Relaxed structures: Al0.6875Ga0.3125N/AlN on Al0.375Ga0.625N(10−10)

Each layer is strained to the substrate's lattice, and an alloy is one quasirandom cell.

Bulk Al0.6875Ga0.3125N, strained in its (10-10) plane (11 Al, 5 Ga and 16 N atoms), relaxed in r2SCAN+rVV10:
32
Lattice="10.204 0 0 0 6.304 0 0 -3.152 5.3817" pbc="T T T"
N 0.701 1.575 0.902
Al 3.817 1.578 0.898
N 5.731 1.579 0.903
Ga 8.926 1.575 0.897
N 0.686 4.73 0.943
Ga 3.835 4.725 0.907
N 5.8 4.725 0.905
Ga 8.915 4.728 0.903
Al 1.29 0.004 1.793
N 3.195 0.034 1.808
Al 6.344 0.007 1.794
N 8.239 0.005 1.787
Al 1.277 3.149 1.799
N 3.185 3.117 1.811
Al 6.357 3.145 1.797
N 8.261 3.146 1.824
N 0.678 -0.037 3.576
Al 3.829 -0.006 3.589
N 5.74 -0.002 3.596
Ga 8.916 -0.005 3.592
N 0.621 3.192 3.575
Al 3.831 3.158 3.587
N 5.736 3.154 3.593
Al 8.911 3.156 3.589
N 3.245 1.578 4.437
Al 1.288 -1.581 4.48
N 3.208 -1.579 4.475
Al 6.343 -1.579 4.483
N 8.25 -1.612 4.46
Ga 1.283 1.583 4.474
Al 6.356 1.579 4.475
N 8.267 1.611 4.455

A superlattice of the two layers (54 Al, 10 Ga and 64 N atoms), relaxed in r2SCAN:
128
Lattice="10.204 0 0 0 6.304 0 0 0 21.3853" pbc="T T T"
N 0.703 1.577 0.918
Al 3.821 1.579 0.91
N 5.74 1.58 0.915
Ga 8.931 1.581 0.893
N 0.709 4.729 0.908
Ga 3.826 4.725 0.903
N 5.799 4.725 0.913
Ga 8.93 4.724 0.891
N 3.201 0.034 1.815
Al 6.348 0.005 1.8
N 8.246 0.002 1.776
N 3.19 3.118 1.819
Al 6.361 3.148 1.806
Al 1.281 3.155 1.8
N 8.267 3.151 1.827
Al 1.294 6.303 1.791
N 0.625 3.194 3.576
Al 3.835 3.158 3.593
N 5.741 3.154 3.6
Al 8.916 3.158 3.592
N 0.683 6.264 3.574
Al 3.834 6.297 3.594
N 5.747 6.302 3.601
Ga 8.92 6.299 3.59
N 3.25 1.578 4.443
Ga 1.286 1.582 4.474
Al 6.361 1.579 4.479
N 8.273 1.611 4.46
Al 1.292 4.723 4.483
N 3.212 4.726 4.48
Al 6.349 4.726 4.488
N 8.255 4.694 4.466
N 0.691 1.577 6.326
Ga 3.838 1.574 6.296
N 5.806 1.574 6.29
Ga 8.92 1.576 6.294
N 0.706 4.727 6.284
Al 3.822 4.73 6.283
N 5.737 4.731 6.288
Ga 8.932 4.728 6.288
Al 1.294 3.157 7.175
N 3.2 3.19 7.195
Al 6.35 3.16 7.178
N 8.245 3.158 7.185
Al 1.281 6.299 7.182
N 3.189 6.265 7.197
Al 6.362 6.296 7.18
N 8.266 6.298 7.22
N 0.624 0.034 8.954
Al 3.832 0 8.974
N 5.742 0.002 8.972
Al 8.912 0.002 8.988
N 0.683 3.118 8.956
N 5.748 3.15 8.978
Al 3.83 3.15 8.977
Ga 8.918 3.15 8.997
N 3.201 1.572 9.846
N 8.27 1.537 9.886
Al 1.279 1.569 9.857
Al 6.359 1.571 9.856
Ga 1.287 4.734 9.863
N 3.261 4.73 9.858
Al 6.357 4.732 9.858
N 8.276 4.767 9.886
N 0.643 1.575 11.647
Al 3.815 1.575 11.64
N 5.738 1.575 11.65
Al 8.917 1.571 11.655
N 0.623 4.728 11.698
Al 3.828 4.728 11.654
N 5.748 4.728 11.656
Al 8.906 4.732 11.662
Al 1.264 0.004 12.532
N 3.191 0 12.513
Al 6.367 0.002 12.524
N 8.291 0.003 12.529
Al 1.264 3.147 12.529
Al 6.366 3.149 12.521
N 8.292 3.148 12.517
N 3.191 3.151 12.511
N 0.641 0.003 14.319
Al 3.814 0 14.302
N 5.74 0 14.313
Al 8.917 0.001 14.31
N 0.641 3.149 14.317
Al 3.815 3.151 14.301
N 5.742 3.151 14.311
Al 8.916 3.151 14.304
Al 1.265 1.576 15.187
N 3.192 1.576 15.17
Al 6.365 1.576 15.181
N 8.292 1.577 15.171
Al 1.264 4.727 15.183
N 3.191 4.727 15.17
Al 6.365 4.728 15.18
N 8.293 4.727 15.17
N 0.64 1.576 16.973
Al 3.815 1.576 16.957
N 5.741 1.576 16.97
Al 8.916 1.576 16.955
N 0.641 4.728 16.973
Al 3.814 4.728 16.96
N 5.741 4.728 16.97
Al 8.916 4.728 16.955
Al 1.264 0.001 17.841
N 3.191 0.003 17.827
Al 6.365 0.001 17.84
N 8.292 0 17.818
N 3.191 3.149 17.826
Al 1.264 3.151 17.84
Al 6.365 3.152 17.839
N 8.292 3.152 17.816
N 0.64 0.004 19.632
Al 3.818 0.005 19.613
N 5.74 0 19.631
Al 8.919 0.003 19.601
N 0.64 3.149 19.631
Al 3.818 3.147 19.612
Al 8.919 3.15 19.597
N 5.739 3.152 19.629
N 8.277 1.579 20.44
N 3.182 4.728 20.445
N 8.287 4.726 20.435
Al 1.276 1.577 20.501
N 3.202 1.577 20.498
Al 6.356 1.577 20.504
Al 1.268 4.728 20.49
Al 6.368 4.727 20.495
